Relaxed crystal structures

Li2CN2 (I4/mmm), relaxed in PBE:
{"group": "I4/mmm", "cell": {"a": 3.706, "c": 8.718}, "sites": [["Li", "4d", 0, 0.5, 0.25], ["C", "2a", 0, 0, 0], ["N", "4e", 0, 0, 0.1418]]}

KCN (Imm2), relaxed in PBE:
{"group": "Imm2", "cell": {"a": 4.248, "b": 6.258, "c": 5.342}, "sites": [["K", "2a", 0, 0, 0], ["C", "2b", 0, 0.5, 0.0864], ["N", "2b", 0, 0.5, 0.8661]]}

KCN (Pmmn), relaxed in PBE:
{"group": "Pmmn", "origin": 1, "cell": {"a": 4.251, "b": 6.235, "c": 5.343}, "sites": [["K", "2a", 0, 0, 0.2302], ["C", "2b", 0, 0.5, 0.3555], ["N", "2b", 0, 0.5, 0.1351]]}

CsCN (R3m), relaxed in PBE:
{"group": "R3m", "cell": {"a": 5.927, "c": 7.948}, "sites": [["Cs", "3a", 0, 0, 0], ["C", "3a", 0, 0, 0.5615], ["N", "3a", 0, 0, 0.4131]]}

LiBC4N4 (P-43m), relaxed in PBE:
{"group": "P-43m", "cell": {"a": 5.54}, "sites": [["B", "1a", 0, 0, 0], ["Li", "1b", 0.5, 0.5, 0.5], ["C", "4e", 0.1657, 0.1657, 0.1657], ["N", "4e", 0.2864, 0.2864, 0.2864]]}

LiBeSi3N5 (P21), relaxed in PBE:
{"group": "P2_1", "cell": {"a": 5.104, "b": 4.82, "c": 7.907, "beta": 108.92}, "sites": [["Li", "2a", 0.9378, 0, 0.7076], ["Be", "2a", 0.5413, 0.0073, 0.9021], ["Si", "2a", 0.1339, 0.0148, 0.0952], ["Si", "2a", 0.7167, 0.0163, 0.2883], ["Si", "2a", 0.3347, 0.0085, 0.5046], ["N", "2a", 0.9371, 0.4331, 0.6968], ["N", "2a", 0.5395, 0.3849, 0.9009], ["N", "2a", 0.1336, 0.3721, 0.0727], ["N", "2a", 0.6911, 0.3742, 0.3012], ["N", "2a", 0.3625, 0.3738, 0.5274]]}

BeSiN2 (Pmc21), relaxed in PBE:
{"group": "Pmc2_1", "cell": {"a": 2.883, "b": 4.992, "c": 4.698}, "sites": [["Be", "2a", 0, 0.3328, 0], ["Si", "2b", 0.5, 0.83, 0.0005], ["N", "2a", 0, 0.3347, 0.3787], ["N", "2b", 0.5, 0.837, 0.3759]]}
